Relaxed structures from a DFT study of these cases:
- a 2-atom Sn cluster on Cu(100)
- a single Sn adatom on Cu(100)
- a 3-atom Sn cluster on Cu(100)
- a 4-atom Sn cluster on Cu(100)

They can include metastable forms and reference structures, such as a clean host or a free molecule. Learned potentials proposed many of the starting structures, and made any amorphous part.

A slab (Cu80Sn), relaxed in r2SCAN+rVV10 with the first 32 atoms held:
81
Lattice="10.0709 0 0 0 10.0709 0 0 0 25.6" pbc="T T F"
Cu 0 0 2
Cu 2.518 0 2
Cu 5.035 0 2
Cu 7.553 0 2
Cu 0 2.518 2
Cu 2.518 2.518 2
Cu 5.035 2.518 2
Cu 7.553 2.518 2
Cu 0 5.035 2
Cu 2.518 5.035 2
Cu 5.035 5.035 2
Cu 7.553 5.035 2
Cu 0 7.553 2
Cu 2.518 7.553 2
Cu 5.035 7.553 2
Cu 7.553 7.553 2
Cu 1.259 1.259 3.78
Cu 3.777 1.259 3.78
Cu 6.294 1.259 3.78
Cu 8.812 1.259 3.78
Cu 1.259 3.777 3.78
Cu 3.777 3.777 3.78
Cu 6.294 3.777 3.78
Cu 8.812 3.777 3.78
Cu 1.259 6.294 3.78
Cu 3.777 6.294 3.78
Cu 6.294 6.294 3.78
Cu 8.812 6.294 3.78
Cu 1.259 8.812 3.78
Cu 3.777 8.812 3.78
Cu 6.294 8.812 3.78
Cu 8.812 8.812 3.78
Cu 5.037 0.001 5.566
Cu 7.552 0.001 5.565
Cu -0.001 2.52 5.565
Cu 2.519 2.52 5.565
Cu 5.036 2.518 5.569
Cu 7.553 2.518 5.568
Cu -0.001 5.034 5.566
Cu 2.519 5.034 5.566
Cu 5.036 5.035 5.569
Cu 7.553 5.035 5.569
Cu 0.005 7.558 5.562
Cu 2.513 7.558 5.562
Cu 5.037 7.552 5.566
Cu 7.552 7.552 5.565
Cu 0.005 10.066 5.562
Cu 2.513 10.066 5.562
Cu 3.774 1.256 7.343
Cu 8.815 1.256 7.343
Cu 1.259 3.777 7.35
Cu 3.774 6.297 7.343
Cu 8.815 6.297 7.343
Cu 6.294 8.812 7.35
Cu 1.259 1.262 7.354
Cu 6.295 1.265 7.357
Cu 3.783 3.777 7.358
Cu 6.294 3.777 7.357
Cu 8.806 3.777 7.357
Cu 1.259 6.292 7.354
Cu 6.294 6.288 7.358
Cu 1.259 8.812 7.356
Cu 3.78 8.812 7.354
Cu 8.809 8.812 7.354
Cu 2.52 0.002 9.076
Cu 10.069 0.002 9.076
Cu 0.007 2.519 9.081
Cu 2.511 2.519 9.081
Cu 4.998 2.48 9.114
Cu 7.591 2.48 9.114
Cu 0.007 5.034 9.081
Cu 2.511 5.034 9.081
Cu 4.998 5.073 9.114
Cu 7.591 5.074 9.114
Cu 2.519 7.552 9.076
Cu 5.037 7.56 9.081
Cu 7.552 7.56 9.081
Cu 10.069 7.552 9.076
Cu 5.037 10.064 9.081
Cu 7.552 10.064 9.081
Sn 6.294 3.777 10.941

A slab (Cu80Sn), relaxed in RPBE with the first 32 atoms held:
81
Lattice="10.3891 0 0 0 10.3891 0 0 0 26.409" pbc="T T F"
Cu 0 0 2.063
Cu 2.598 0 2.063
Cu 5.194 0 2.063
Cu 7.792 0 2.063
Cu 0 2.598 2.063
Cu 2.598 2.598 2.063
Cu 5.194 2.598 2.063
Cu 7.792 2.598 2.063
Cu 0 5.194 2.063
Cu 2.598 5.194 2.063
Cu 5.194 5.194 2.063
Cu 7.792 5.194 2.063
Cu 0 7.792 2.063
Cu 2.598 7.792 2.063
Cu 5.194 7.792 2.063
Cu 7.792 7.792 2.063
Cu 1.299 1.299 3.9
Cu 3.896 1.299 3.9
Cu 6.493 1.299 3.9
Cu 9.091 1.299 3.9
Cu 1.299 3.896 3.9
Cu 3.896 3.896 3.9
Cu 6.493 3.896 3.9
Cu 9.091 3.896 3.9
Cu 1.299 6.493 3.9
Cu 3.896 6.493 3.9
Cu 6.493 6.493 3.9
Cu 9.091 6.493 3.9
Cu 1.299 9.091 3.9
Cu 3.896 9.091 3.9
Cu 6.493 9.091 3.9
Cu 9.091 9.091 3.9
Cu 5.196 0.001 5.736
Cu 7.791 0.001 5.736
Cu -0.001 2.599 5.736
Cu 2.599 2.599 5.736
Cu 5.194 2.597 5.739
Cu 7.792 2.597 5.739
Cu -0.001 5.193 5.736
Cu 2.598 5.193 5.736
Cu 5.194 5.195 5.739
Cu 7.792 5.195 5.739
Cu 0.005 7.796 5.731
Cu 2.593 7.796 5.731
Cu 5.196 7.791 5.736
Cu 7.791 7.791 5.736
Cu 0.005 10.385 5.731
Cu 2.593 10.385 5.731
Cu 1.299 1.302 7.575
Cu 3.896 1.299 7.568
Cu 6.493 1.307 7.58
Cu 9.091 1.299 7.568
Cu 1.299 3.896 7.572
Cu 3.904 3.896 7.58
Cu 6.493 3.896 7.57
Cu 9.083 3.896 7.58
Cu 1.299 6.49 7.575
Cu 3.896 6.493 7.568
Cu 6.493 6.486 7.58
Cu 9.091 6.494 7.568
Cu 1.299 9.091 7.576
Cu 3.899 9.091 7.575
Cu 6.493 9.091 7.572
Cu 9.088 9.091 7.575
Cu -0.001 0.001 9.341
Cu 2.598 0.001 9.341
Cu 0.006 2.598 9.346
Cu 2.591 2.598 9.346
Cu 0.006 5.194 9.346
Cu 2.591 5.194 9.346
Cu -0.001 7.791 9.341
Cu 2.598 7.791 9.341
Cu 5.195 7.798 9.346
Cu 7.791 7.798 9.346
Cu 5.195 10.383 9.346
Cu 7.791 10.383 9.346
Cu 5.162 2.565 9.393
Cu 7.825 2.565 9.393
Cu 5.162 5.227 9.393
Cu 7.825 5.227 9.393
Sn 6.493 3.896 11.262

A slab (Cu80Sn), relaxed in PBEsol with the first 32 atoms held:
81
Lattice="10.08 0 0 0 10.08 0 0 0 25.623" pbc="T T F"
Cu 0 0 2.002
Cu 2.52 0 2.002
Cu 5.04 0 2.002
Cu 7.56 0 2.002
Cu 0 2.52 2.002
Cu 2.52 2.52 2.002
Cu 5.04 2.52 2.002
Cu 7.56 2.52 2.002
Cu 0 5.04 2.002
Cu 2.52 5.04 2.002
Cu 5.04 5.04 2.002
Cu 7.56 5.04 2.002
Cu 0 7.56 2.002
Cu 2.52 7.56 2.002
Cu 5.04 7.56 2.002
Cu 7.56 7.56 2.002
Cu 1.26 1.26 3.783
Cu 3.78 1.26 3.783
Cu 6.3 1.26 3.783
Cu 8.82 1.26 3.783
Cu 1.26 3.78 3.783
Cu 3.78 3.78 3.783
Cu 6.3 3.78 3.783
Cu 8.82 3.78 3.783
Cu 1.26 6.3 3.783
Cu 3.78 6.3 3.783
Cu 6.3 6.3 3.783
Cu 8.82 6.3 3.783
Cu 1.26 8.82 3.783
Cu 3.78 8.82 3.783
Cu 6.3 8.82 3.783
Cu 8.82 8.82 3.783
Cu 5.042 0.001 5.567
Cu 7.558 0.001 5.567
Cu -0.001 2.522 5.567
Cu 2.521 2.522 5.567
Cu 5.04 2.52 5.57
Cu 7.56 2.52 5.57
Cu -0.001 5.038 5.567
Cu 2.521 5.038 5.567
Cu 5.04 5.04 5.57
Cu 7.56 5.04 5.57
Cu 0.004 7.564 5.563
Cu 2.516 7.564 5.563
Cu 5.042 7.559 5.567
Cu 7.558 7.559 5.567
Cu 0.004 10.076 5.563
Cu 2.516 10.076 5.563
Cu 3.777 1.258 7.343
Cu 8.823 1.258 7.343
Cu 1.26 3.78 7.35
Cu 3.777 6.303 7.344
Cu 8.823 6.303 7.343
Cu 6.3 8.82 7.35
Cu 1.26 1.263 7.353
Cu 6.3 1.267 7.358
Cu 3.787 3.78 7.358
Cu 6.3 3.78 7.356
Cu 8.813 3.78 7.358
Cu 1.26 6.297 7.354
Cu 6.3 6.293 7.358
Cu 1.26 8.82 7.356
Cu 3.783 8.82 7.354
Cu 8.817 8.82 7.353
Cu 2.522 0.002 9.072
Cu 10.079 0.002 9.072
Cu 0.006 2.521 9.078
Cu 2.514 2.521 9.078
Cu 5.003 2.483 9.112
Cu 7.597 2.483 9.112
Cu 0.006 5.039 9.078
Cu 2.514 5.039 9.078
Cu 5.003 5.077 9.112
Cu 7.597 5.077 9.112
Cu 2.522 7.559 9.072
Cu 5.041 7.566 9.078
Cu 7.559 7.566 9.078
Cu 10.079 7.559 9.072
Cu 5.041 10.074 9.078
Cu 7.559 10.074 9.078
Sn 6.3 3.78 10.931

A slab (Cu80Sn2), relaxed in r2SCAN+rVV10 with the first 32 atoms held:
82
Lattice="10.0709 0 0 0 10.0709 0 0 0 25.6" pbc="T T F"
Cu 0 0 2
Cu 2.518 0 2
Cu 5.035 0 2
Cu 7.553 0 2
Cu 0 2.518 2
Cu 2.518 2.518 2
Cu 5.035 2.518 2
Cu 7.553 2.518 2
Cu 0 5.035 2
Cu 2.518 5.035 2
Cu 5.035 5.035 2
Cu 7.553 5.035 2
Cu 0 7.553 2
Cu 2.518 7.553 2
Cu 5.035 7.553 2
Cu 7.553 7.553 2
Cu 1.259 1.259 3.78
Cu 3.777 1.259 3.78
Cu 6.294 1.259 3.78
Cu 8.812 1.259 3.78
Cu 1.259 3.777 3.78
Cu 3.777 3.777 3.78
Cu 6.294 3.777 3.78
Cu 8.812 3.777 3.78
Cu 1.259 6.294 3.78
Cu 3.777 6.294 3.78
Cu 6.294 6.294 3.78
Cu 8.812 6.294 3.78
Cu 1.259 8.812 3.78
Cu 3.777 8.812 3.78
Cu 6.294 8.812 3.78
Cu 8.812 8.812 3.78
Cu 0 0 5.565
Cu 2.518 0 5.565
Cu 5.04 0 5.577
Cu 7.549 0 5.577
Cu 0.003 2.517 5.561
Cu 2.515 2.517 5.561
Cu 5.038 2.515 5.568
Cu 7.551 2.515 5.568
Cu 0.006 5.035 5.56
Cu 2.512 5.035 5.56
Cu 5.035 5.035 5.56
Cu 7.554 5.035 5.56
Cu 0.003 7.554 5.561
Cu 2.515 7.554 5.561
Cu 5.038 7.556 5.568
Cu 7.551 7.556 5.568
Cu 3.776 3.776 7.341
Cu 6.294 3.774 7.345
Cu 8.812 3.776 7.341
Cu 3.776 6.295 7.341
Cu 6.294 6.297 7.345
Cu 8.812 6.295 7.341
Cu 1.259 1.258 7.351
Cu 3.783 1.258 7.353
Cu 6.294 1.254 7.376
Cu 8.805 1.258 7.353
Cu 1.259 3.774 7.354
Cu 1.259 6.298 7.354
Cu 1.259 8.812 7.35
Cu 3.783 8.813 7.353
Cu 6.294 8.817 7.376
Cu 8.805 8.813 7.353
Cu 0.018 0 9.083
Cu 2.5 0 9.083
Cu 0.004 2.514 9.079
Cu 2.514 2.514 9.079
Cu 4.999 2.56 9.108
Cu 7.59 2.56 9.108
Cu 2.521 5.036 9.071
Cu 5.036 5.035 9.073
Cu 7.553 5.036 9.072
Cu 10.068 5.035 9.071
Cu 4.999 7.511 9.108
Cu 7.59 7.511 9.108
Cu 0.004 7.557 9.079
Cu 2.514 7.557 9.079
Cu 4.97 0 9.153
Cu 7.619 0 9.153
Sn 6.294 1.466 11.054
Sn 6.294 8.604 11.053

A slab (Cu80Sn2), relaxed in RPBE with the first 32 atoms held:
82
Lattice="10.3891 0 0 0 10.3891 0 0 0 26.409" pbc="T T F"
Cu 0 0 2.063
Cu 2.598 0 2.063
Cu 5.194 0 2.063
Cu 7.792 0 2.063
Cu 0 2.598 2.063
Cu 2.598 2.598 2.063
Cu 5.194 2.598 2.063
Cu 7.792 2.598 2.063
Cu 0 5.194 2.063
Cu 2.598 5.194 2.063
Cu 5.194 5.194 2.063
Cu 7.792 5.194 2.063
Cu 0 7.792 2.063
Cu 2.598 7.792 2.063
Cu 5.194 7.792 2.063
Cu 7.792 7.792 2.063
Cu 1.299 1.299 3.9
Cu 3.896 1.299 3.9
Cu 6.493 1.299 3.9
Cu 9.091 1.299 3.9
Cu 1.299 3.896 3.9
Cu 3.896 3.896 3.9
Cu 6.493 3.896 3.9
Cu 9.091 3.896 3.9
Cu 1.299 6.493 3.9
Cu 3.896 6.493 3.9
Cu 6.493 6.493 3.9
Cu 9.091 6.493 3.9
Cu 1.299 9.091 3.9
Cu 3.896 9.091 3.9
Cu 6.493 9.091 3.9
Cu 9.091 9.091 3.9
Cu -0.001 0 5.736
Cu 2.598 0 5.736
Cu 5.197 0 5.748
Cu 7.789 0 5.748
Cu 0.003 2.597 5.731
Cu 2.595 2.597 5.731
Cu 5.196 2.595 5.739
Cu 7.79 2.595 5.739
Cu 0.005 5.195 5.731
Cu 2.592 5.195 5.731
Cu 5.193 5.195 5.731
Cu 7.793 5.195 5.731
Cu 0.003 7.792 5.731
Cu 2.595 7.792 5.731
Cu 5.196 7.794 5.739
Cu 7.79 7.794 5.739
Cu 1.299 1.298 7.57
Cu 3.907 1.296 7.579
Cu 6.493 1.292 7.595
Cu 9.08 1.296 7.579
Cu 1.299 3.893 7.574
Cu 3.898 3.892 7.566
Cu 6.493 3.891 7.569
Cu 9.088 3.892 7.566
Cu 1.299 6.497 7.574
Cu 3.898 6.497 7.566
Cu 6.493 6.499 7.569
Cu 9.088 6.498 7.566
Cu 1.299 9.091 7.57
Cu 3.907 9.093 7.579
Cu 6.493 9.098 7.595
Cu 9.08 9.093 7.579
Cu 0.019 0 9.347
Cu 2.578 0 9.347
Cu 0.004 2.594 9.343
Cu 2.593 2.594 9.343
Cu 2.6 5.195 9.335
Cu 5.194 5.195 9.333
Cu 7.793 5.195 9.333
Cu 10.387 5.195 9.335
Cu 0.004 7.796 9.343
Cu 2.593 7.796 9.343
Cu 5.13 0 9.438
Cu 7.857 0 9.438
Cu 5.163 2.635 9.389
Cu 7.824 2.635 9.389
Cu 5.163 7.755 9.389
Cu 7.824 7.755 9.389
Sn 6.493 1.493 11.386
Sn 6.493 8.896 11.385

A slab (Cu80Sn2), relaxed in PBEsol with the first 32 atoms held:
82
Lattice="10.08 0 0 0 10.08 0 0 0 25.623" pbc="T T F"
Cu 0 0 2.002
Cu 2.52 0 2.002
Cu 5.04 0 2.002
Cu 7.56 0 2.002
Cu 0 2.52 2.002
Cu 2.52 2.52 2.002
Cu 5.04 2.52 2.002
Cu 7.56 2.52 2.002
Cu 0 5.04 2.002
Cu 2.52 5.04 2.002
Cu 5.04 5.04 2.002
Cu 7.56 5.04 2.002
Cu 0 7.56 2.002
Cu 2.52 7.56 2.002
Cu 5.04 7.56 2.002
Cu 7.56 7.56 2.002
Cu 1.26 1.26 3.783
Cu 3.78 1.26 3.783
Cu 6.3 1.26 3.783
Cu 8.82 1.26 3.783
Cu 1.26 3.78 3.783
Cu 3.78 3.78 3.783
Cu 6.3 3.78 3.783
Cu 8.82 3.78 3.783
Cu 1.26 6.3 3.783
Cu 3.78 6.3 3.783
Cu 6.3 6.3 3.783
Cu 8.82 6.3 3.783
Cu 1.26 8.82 3.783
Cu 3.78 8.82 3.783
Cu 6.3 8.82 3.783
Cu 8.82 8.82 3.783
Cu 0 0 5.567
Cu 2.521 0 5.567
Cu 5.044 0 5.578
Cu 7.556 0 5.578
Cu 0.003 2.52 5.563
Cu 2.517 2.52 5.563
Cu 5.042 2.518 5.57
Cu 7.558 2.518 5.57
Cu 0.006 5.04 5.562
Cu 2.515 5.04 5.562
Cu 5.04 5.04 5.563
Cu 7.56 5.04 5.562
Cu 0.003 7.561 5.563
Cu 2.517 7.561 5.563
Cu 5.042 7.563 5.57
Cu 7.558 7.563 5.57
Cu 3.78 3.78 7.342
Cu 6.3 3.777 7.347
Cu 8.82 3.78 7.342
Cu 3.78 6.301 7.342
Cu 6.3 6.303 7.347
Cu 8.82 6.301 7.342
Cu 1.26 1.26 7.35
Cu 3.787 1.26 7.354
Cu 6.3 1.255 7.376
Cu 8.813 1.26 7.354
Cu 1.26 3.777 7.353
Cu 1.26 6.303 7.353
Cu 1.26 8.82 7.35
Cu 3.787 8.82 7.354
Cu 6.3 8.825 7.376
Cu 8.813 8.82 7.354
Cu 0.017 0 9.079
Cu 2.503 0 9.08
Cu 0.004 2.516 9.076
Cu 2.516 2.516 9.076
Cu 5.004 2.563 9.108
Cu 7.596 2.563 9.107
Cu 2.523 5.04 9.068
Cu 5.041 5.04 9.072
Cu 7.56 5.04 9.072
Cu 10.077 5.04 9.068
Cu 5.004 7.517 9.108
Cu 7.596 7.517 9.107
Cu 0.004 7.564 9.076
Cu 2.516 7.564 9.076
Cu 4.975 0 9.151
Cu 7.625 0 9.151
Sn 6.3 1.466 11.044
Sn 6.3 8.614 11.044

A slab (Cu80Sn3), relaxed in r2SCAN+rVV10 with the first 32 atoms held:
83
Lattice="10.0709 0 0 0 10.0709 0 0 0 25.6" pbc="T T F"
Cu 0 0 2
Cu 2.518 0 2
Cu 5.035 0 2
Cu 7.553 0 2
Cu 0 2.518 2
Cu 2.518 2.518 2
Cu 5.035 2.518 2
Cu 7.553 2.518 2
Cu 0 5.035 2
Cu 2.518 5.035 2
Cu 5.035 5.035 2
Cu 7.553 5.035 2
Cu 0 7.553 2
Cu 2.518 7.553 2
Cu 5.035 7.553 2
Cu 7.553 7.553 2
Cu 1.259 1.259 3.78
Cu 3.777 1.259 3.78
Cu 6.294 1.259 3.78
Cu 8.812 1.259 3.78
Cu 1.259 3.777 3.78
Cu 3.777 3.777 3.78
Cu 6.294 3.777 3.78
Cu 8.812 3.777 3.78
Cu 1.259 6.294 3.78
Cu 3.777 6.294 3.78
Cu 6.294 6.294 3.78
Cu 8.812 6.294 3.78
Cu 1.259 8.812 3.78
Cu 3.777 8.812 3.78
Cu 6.294 8.812 3.78
Cu 8.812 8.812 3.78
Cu 2.517 -0.001 5.564
Cu 5.037 0.002 5.571
Cu 2.515 2.521 5.566
Cu 5.037 2.517 5.58
Cu 7.551 2.517 5.57
Cu 10.069 2.521 5.56
Cu 2.517 5.036 5.566
Cu 5.033 5.038 5.566
Cu 7.554 5.036 5.564
Cu 10.068 5.037 5.563
Cu 0.005 7.548 5.564
Cu 7.556 7.55 5.556
Cu 2.516 7.556 5.563
Cu 5.033 7.555 5.56
Cu 0.003 10.068 5.556
Cu 7.555 10.069 5.561
Cu 1.26 1.259 7.342
Cu 8.809 1.261 7.34
Cu 1.255 3.778 7.345
Cu 3.776 6.299 7.345
Cu 6.294 6.294 7.342
Cu 6.293 8.816 7.34
Cu 8.817 8.807 7.333
Cu 3.778 1.258 7.354
Cu 6.297 1.257 7.364
Cu 3.777 3.776 7.357
Cu 6.295 3.775 7.353
Cu 8.798 3.771 7.358
Cu 1.26 6.293 7.357
Cu 8.807 6.285 7.35
Cu 1.268 8.817 7.35
Cu 3.783 8.826 7.358
Cu 0.008 0.001 9.071
Cu 0 2.517 9.075
Cu 2.468 2.545 9.109
Cu 5.01 2.544 9.115
Cu 7.595 2.507 9.15
Cu 2.51 5.043 9.084
Cu 10.067 5.029 9.082
Cu 5.008 5.086 9.109
Cu 7.565 5.057 9.114
Cu 7.552 7.546 9.071
Cu 2.524 7.557 9.082
Cu 5.037 7.554 9.075
Cu 10.069 7.555 9.07
Cu 5.046 10.029 9.15
Cu 7.606 10.018 9.081
Cu 2.497 10.059 9.114
Sn 3.627 1.302 11.082
Sn 6.251 3.928 11.082
Sn 6.584 0.971 11.184

A slab (Cu80Sn3), relaxed in RPBE with the first 32 atoms held:
83
Lattice="10.3891 0 0 0 10.3891 0 0 0 26.409" pbc="T T F"
Cu 0 0 2.063
Cu 2.598 0 2.063
Cu 5.194 0 2.063
Cu 7.792 0 2.063
Cu 0 2.598 2.063
Cu 2.598 2.598 2.063
Cu 5.194 2.598 2.063
Cu 7.792 2.598 2.063
Cu 0 5.194 2.063
Cu 2.598 5.194 2.063
Cu 5.194 5.194 2.063
Cu 7.792 5.194 2.063
Cu 0 7.792 2.063
Cu 2.598 7.792 2.063
Cu 5.194 7.792 2.063
Cu 7.792 7.792 2.063
Cu 1.299 1.299 3.9
Cu 3.896 1.299 3.9
Cu 6.493 1.299 3.9
Cu 9.091 1.299 3.9
Cu 1.299 3.896 3.9
Cu 3.896 3.896 3.9
Cu 6.493 3.896 3.9
Cu 9.091 3.896 3.9
Cu 1.299 6.493 3.9
Cu 3.896 6.493 3.9
Cu 6.493 6.493 3.9
Cu 9.091 6.493 3.9
Cu 1.299 9.091 3.9
Cu 3.896 9.091 3.9
Cu 6.493 9.091 3.9
Cu 9.091 9.091 3.9
Cu 2.597 -0.001 5.736
Cu 5.196 0.001 5.743
Cu 2.595 2.6 5.738
Cu 7.791 2.596 5.743
Cu 10.387 2.6 5.732
Cu 2.597 5.195 5.737
Cu 5.192 5.197 5.738
Cu 7.793 5.195 5.736
Cu 10.385 5.196 5.735
Cu 0.005 7.787 5.736
Cu 2.596 7.796 5.735
Cu 5.192 7.794 5.732
Cu 7.795 7.789 5.728
Cu 0.004 10.386 5.728
Cu 7.794 10.387 5.734
Cu 5.196 2.596 5.753
Cu 1.302 1.299 7.567
Cu 3.901 1.299 7.579
Cu 6.496 1.297 7.593
Cu 9.084 1.301 7.569
Cu 1.296 3.896 7.57
Cu 3.898 3.894 7.583
Cu 6.493 3.891 7.579
Cu 9.073 3.888 7.585
Cu 1.3 6.492 7.579
Cu 3.897 6.496 7.57
Cu 6.493 6.49 7.567
Cu 9.084 6.481 7.575
Cu 1.311 9.097 7.575
Cu 3.904 9.108 7.585
Cu 6.491 9.098 7.57
Cu 9.094 9.088 7.559
Cu 0.01 0 9.336
Cu 0.003 2.596 9.34
Cu 2.588 5.204 9.35
Cu 10.383 5.187 9.349
Cu 2.605 7.797 9.349
Cu 5.196 7.79 9.34
Cu 7.792 7.782 9.336
Cu 10.388 7.793 9.338
Cu 2.55 2.624 9.387
Cu 5.167 2.626 9.395
Cu 7.835 2.587 9.438
Cu 5.168 5.242 9.388
Cu 7.8 5.211 9.393
Cu 5.205 10.346 9.438
Cu 7.845 10.336 9.367
Cu 2.581 10.382 9.394
Sn 3.757 1.355 11.412
Sn 6.44 4.036 11.412
Sn 6.775 1.018 11.519

A slab (Cu80Sn3), relaxed in PBEsol with the first 32 atoms held:
83
Lattice="10.08 0 0 0 10.08 0 0 0 25.623" pbc="T T F"
Cu 0 0 2.002
Cu 2.52 0 2.002
Cu 5.04 0 2.002
Cu 7.56 0 2.002
Cu 0 2.52 2.002
Cu 2.52 2.52 2.002
Cu 5.04 2.52 2.002
Cu 7.56 2.52 2.002
Cu 0 5.04 2.002
Cu 2.52 5.04 2.002
Cu 5.04 5.04 2.002
Cu 7.56 5.04 2.002
Cu 0 7.56 2.002
Cu 2.52 7.56 2.002
Cu 5.04 7.56 2.002
Cu 7.56 7.56 2.002
Cu 1.26 1.26 3.783
Cu 3.78 1.26 3.783
Cu 6.3 1.26 3.783
Cu 8.82 1.26 3.783
Cu 1.26 3.78 3.783
Cu 3.78 3.78 3.783
Cu 6.3 3.78 3.783
Cu 8.82 3.78 3.783
Cu 1.26 6.3 3.783
Cu 3.78 6.3 3.783
Cu 6.3 6.3 3.783
Cu 8.82 6.3 3.783
Cu 1.26 8.82 3.783
Cu 3.78 8.82 3.783
Cu 6.3 8.82 3.783
Cu 8.82 8.82 3.783
Cu 2.52 -0.001 5.566
Cu 5.042 0.002 5.573
Cu 2.518 2.522 5.568
Cu 5.042 2.518 5.582
Cu 7.558 2.518 5.573
Cu 10.078 2.522 5.564
Cu 2.519 5.041 5.568
Cu 5.038 5.042 5.569
Cu 7.561 5.04 5.566
Cu 10.076 5.041 5.566
Cu 0.005 7.555 5.566
Cu 2.519 7.564 5.566
Cu 5.038 7.562 5.564
Cu 7.562 7.557 5.559
Cu 0.004 10.078 5.559
Cu 7.562 10.078 5.565
Cu 1.262 1.26 7.345
Cu 8.816 1.261 7.345
Cu 1.255 3.781 7.346
Cu 3.779 6.305 7.346
Cu 6.3 6.298 7.345
Cu 6.299 8.824 7.345
Cu 8.825 8.815 7.336
Cu 3.782 1.259 7.356
Cu 6.304 1.257 7.369
Cu 3.78 3.78 7.357
Cu 6.301 3.778 7.356
Cu 8.805 3.773 7.361
Cu 1.261 6.299 7.357
Cu 8.815 6.291 7.352
Cu 1.27 8.825 7.352
Cu 3.787 8.835 7.361
Cu 0.01 0.001 9.072
Cu 0.001 2.518 9.076
Cu 2.47 2.55 9.109
Cu 5.014 2.546 9.11
Cu 2.512 5.048 9.082
Cu 10.076 5.033 9.079
Cu 5.01 5.091 9.109
Cu 7.571 5.061 9.117
Cu 2.527 7.564 9.079
Cu 5.042 7.559 9.076
Cu 7.559 7.55 9.072
Cu 10.079 7.561 9.068
Cu 7.616 10.024 9.087
Cu 2.5 10.069 9.117
Cu 7.604 2.508 9.155
Cu 5.052 10.037 9.155
Sn 3.632 1.314 11.072
Sn 6.245 3.928 11.072
Sn 6.585 0.976 11.177

A slab (Cu80Sn4), relaxed in r2SCAN+rVV10 with the first 32 atoms held:
84
Lattice="10.0709 0 0 0 10.0709 0 0 0 25.6" pbc="T T F"
Cu 0 0 2
Cu 2.518 0 2
Cu 5.035 0 2
Cu 7.553 0 2
Cu 0 2.518 2
Cu 2.518 2.518 2
Cu 5.035 2.518 2
Cu 7.553 2.518 2
Cu 0 5.035 2
Cu 2.518 5.035 2
Cu 5.035 5.035 2
Cu 7.553 5.035 2
Cu 0 7.553 2
Cu 2.518 7.553 2
Cu 5.035 7.553 2
Cu 7.553 7.553 2
Cu 1.259 1.259 3.78
Cu 3.777 1.259 3.78
Cu 6.294 1.259 3.78
Cu 8.812 1.259 3.78
Cu 1.259 3.777 3.78
Cu 3.777 3.777 3.78
Cu 6.294 3.777 3.78
Cu 8.812 3.777 3.78
Cu 1.259 6.294 3.78
Cu 3.777 6.294 3.78
Cu 6.294 6.294 3.78
Cu 8.812 6.294 3.78
Cu 1.259 8.812 3.78
Cu 3.777 8.812 3.78
Cu 6.294 8.812 3.78
Cu 8.812 8.812 3.78
Cu 0 5.036 5.548
Cu 0 0 5.558
Cu 2.52 0 5.567
Cu 5.035 0 5.586
Cu 7.551 0 5.567
Cu 0 2.521 5.551
Cu 2.522 2.514 5.562
Cu 5.035 2.515 5.567
Cu 7.549 2.514 5.562
Cu 2.515 5.035 5.551
Cu 5.035 5.036 5.558
Cu 7.556 5.035 5.551
Cu 0 7.55 5.551
Cu 2.522 7.557 5.562
Cu 5.035 7.556 5.567
Cu 7.549 7.557 5.562
Cu 1.262 1.26 7.337
Cu 8.809 1.259 7.337
Cu 1.256 3.779 7.332
Cu 3.776 3.774 7.337
Cu 6.295 3.774 7.337
Cu 8.815 3.779 7.332
Cu 1.257 6.292 7.332
Cu 3.776 6.297 7.337
Cu 6.295 6.297 7.337
Cu 8.815 6.292 7.332
Cu 1.262 8.812 7.337
Cu 8.809 8.812 7.337
Cu 3.782 1.253 7.372
Cu 6.289 1.253 7.371
Cu 3.782 8.818 7.371
Cu 6.288 8.818 7.371
Cu 0 0 9.067
Cu 2.455 0.001 9.13
Cu 7.616 0 9.13
Cu 0 2.515 9.073
Cu 2.469 2.567 9.084
Cu 5.035 2.581 9.13
Cu 7.601 2.567 9.084
Cu 0.001 5.036 9.063
Cu 2.521 5.036 9.073
Cu 5.036 5.035 9.067
Cu 7.551 5.036 9.073
Cu 2.469 7.505 9.085
Cu 5.035 7.49 9.13
Cu 7.602 7.505 9.084
Cu 0 7.556 9.072
Cu 5.036 0 9.178
Sn 3.528 1.509 11.147
Sn 6.542 1.507 11.146
Sn 3.529 8.564 11.147
Sn 6.544 8.563 11.148
